Relaxed structures from a DFT study of a free-standing (011) film of 12 cation layers cut from monoclinic (P21/c) Hf0.5Zr0.5O2; Hf and Zr in alternate planes, bare

They can include metastable forms, forms that only their symmetry keeps from distorting, and reference structures, such as a clean host or a free molecule. Many lattices were held, and may come from another functional. Learned potentials proposed many of the starting structures, and made any amorphous part.

A film (12 Hf, 48 O and 12 Zr atoms), relaxed in r2SCAN+rVV10:
72
Lattice="5.1073 0 0 0.8419 7.3607 0 0 0 34.8" pbc="T T F"
O 3.432 0.073 7.019
O 0.815 2.762 7.169
O 1.648 6.312 7.321
Zr 2.134 4.298 7.557
Hf 1.778 0.876 7.665
O 4.051 4.762 8.026
O 2.974 2.475 8.294
Zr 5.05 6.517 8.622
O 0.18 1.022 9.112
Hf 4.706 3.029 9.119
O 1.155 4.562 9.263
O 3.319 7.342 9.404
O 3.536 3.737 10.675
O 5.734 6.46 10.872
Zr 1.322 0.607 10.993
O 0.719 2.678 11.003
Hf 1.774 4.625 11.312
O 3.113 1.179 11.862
O 2.92 6.178 11.938
Zr 4.242 2.772 12.498
O 5.311 4.719 12.785
Hf 4.679 6.756 12.799
O 0.288 0.892 12.927
O 2.486 3.666 13.062
O 2.677 0.03 14.378
O 4.887 2.802 14.561
Zr 1.346 4.309 14.663
O 5.818 6.364 14.686
Hf 0.929 0.931 14.959
O 3.117 4.857 15.544
O 2.081 2.496 15.594
Zr 4.243 6.455 16.185
O 4.467 1.045 16.454
Hf 3.827 3.076 16.494
O 5.395 4.571 16.608
O 2.478 7.341 16.741
O 2.67 3.711 18.059
O 4.887 6.488 18.245
Zr 0.507 0.634 18.334
O 4.97 2.685 18.367
Hf 0.926 4.613 18.643
O 2.278 1.18 19.216
O 2.08 6.179 19.273
Zr 3.398 2.777 19.872
O 4.461 4.726 20.135
Hf 3.831 6.762 20.162
O 4.553 0.9 20.291
O 1.627 3.656 20.423
O 1.823 0.038 21.732
O 4.046 2.809 21.928
Zr 0.497 4.316 22.028
O 4.969 6.373 22.033
Hf 5.191 0.941 22.332
O 2.285 4.858 22.867
O 1.239 2.503 22.968
Zr 3.389 6.451 23.503
O 3.614 1.061 23.818
Hf 3.007 3.102 23.845
O 4.555 4.597 23.982
O 1.611 7.317 24.116
O 1.852 3.755 25.412
O 4.026 6.493 25.561
Zr 4.737 0.699 25.714
O 4.15 2.718 25.715
Hf 5.225 4.568 26.161
O 1.388 1.214 26.492
O 1.14 6.275 26.781
Zr 2.555 2.858 27.203
Hf 3.044 6.767 27.236
O 3.558 4.793 27.505
O 3.511 0.919 27.677
O 0.882 3.613 27.781
